Relaxed structures from a DFT study of gaseous As(tBu)Cl2; name: (tert-butyl)dichloroarsine

They can include metastable forms and fragments. An ion may have rearranged or come apart. Learned potentials proposed many of the starting structures.

The neutral form of As(tBu)Cl2 (1 As, 4 C, 2 Cl and 9 H atoms, singlet), relaxed in ωB97X-D3(BJ):
16
pbc="F F F"
As 1.395 0.353 1.374
C -1.309 0.568 0.711
C -0.05 -0.055 0.092
C -0.152 -1.586 0.095
C 0.197 0.48 -1.315
H -1.25 1.667 0.723
H -1.477 0.218 1.744
H -2.194 0.281 0.118
H 0.745 -2.05 -0.341
H -0.289 -1.988 1.113
H -1.023 -1.9 -0.504
H -0.652 0.207 -1.964
H 0.292 1.576 -1.317
H 1.112 0.053 -1.752
Cl 1.56 2.494 1.027
Cl 3.097 -0.317 0.197

The cation of As(tBu)Cl2 (1 As, 4 C, 2 Cl and 9 H atoms, charge +1, doublet), relaxed in ωB97X-D3(BJ):
16
pbc="F F F"
As 1.475 0.447 1.219
C -1.341 0.567 0.725
C -0.164 -0.098 0.034
C -0.162 -1.614 0.098
C 0.178 0.479 -1.33
H -1.247 1.663 0.756
H -1.506 0.178 1.74
H -2.24 0.331 0.13
H 0.76 -2.052 -0.311
H -0.332 -1.991 1.118
H -0.999 -1.966 -0.529
H -0.667 0.21 -1.99
H 0.254 1.575 -1.324
H 1.087 0.039 -1.764
Cl 1.693 2.526 1.115
Cl 3.21 -0.294 0.314

The anion of As(tBu)Cl2 (1 As, 4 C, 2 Cl and 9 H atoms, charge -1, doublet), relaxed in ωB97X-D3(BJ):
16
pbc="F F F"
As 1.62 0.538 1.197
C -1.251 0.586 0.69
C 0.027 -0.009 0.084
C -0.114 -1.537 0.105
C 0.217 0.488 -1.352
H -1.256 1.682 0.649
H -1.369 0.289 1.747
H -2.128 0.204 0.133
H 0.735 -2.036 -0.379
H -0.182 -1.919 1.139
H -1.044 -1.822 -0.422
H -0.649 0.196 -1.979
H 0.306 1.586 -1.375
H 1.127 0.054 -1.797
Cl 0.882 2.896 1.341
Cl 3.078 -1.196 0.218

The neutral form of As(tBu)Cl (1 As, 4 C, 1 Cl and 9 H atoms, doublet), relaxed in ωB97X-D3(BJ):
15
pbc="F F F"
As 0.25 2.088 -0.48
C 1.224 -0.635 -0.395
C -0.049 0.168 -0.107
C -0.5 -0.028 1.343
C -1.169 -0.229 -1.08
H 1.56 -0.503 -1.436
H 1.033 -1.71 -0.235
H 2.046 -0.332 0.272
H -1.415 0.546 1.564
H -0.716 -1.095 1.528
H 0.282 0.288 2.05
H -0.87 -0.08 -2.131
H -2.09 0.35 -0.901
H -1.417 -1.297 -0.953
Cl 1.831 2.469 0.959

The cation of As(tBu)Cl (1 As, 4 C, 1 Cl and 9 H atoms, charge +1, singlet), relaxed in ωB97X-D3(BJ):
15
pbc="F F F"
As -0.473 -1.601 -1.065
C -1.371 0.202 0.893
C -0.186 0.009 -0.057
C 0.275 1.281 -0.748
C 0.957 -0.822 0.595
H -2.213 0.685 0.377
H -1.063 0.851 1.728
H -1.727 -0.748 1.328
H -0.56 1.753 -1.286
H 1.095 1.101 -1.456
H 0.63 1.994 0.014
H 0.893 -0.801 1.694
H 0.912 -1.955 0.415
H 1.946 -0.538 0.212
Cl 0.887 -1.414 -2.646

The anion of As(tBu)Cl (1 As, 4 C, 1 Cl and 9 H atoms, charge -1, singlet), relaxed in ωB97X-D3(BJ):
15
pbc="F F F"
As 0.359 2.044 -0.757
C 1.097 -0.791 -0.444
C -0.045 0.179 -0.128
C -0.356 0.138 1.371
C -1.294 -0.22 -0.923
H 1.299 -0.813 -1.527
H 0.854 -1.821 -0.108
H 2.024 -0.474 0.06
H -1.211 0.792 1.609
H -0.596 -0.894 1.703
H 0.508 0.495 1.955
H -1.097 -0.195 -2.009
H -2.134 0.466 -0.714
H -1.619 -1.246 -0.66
Cl 2.211 2.338 0.574
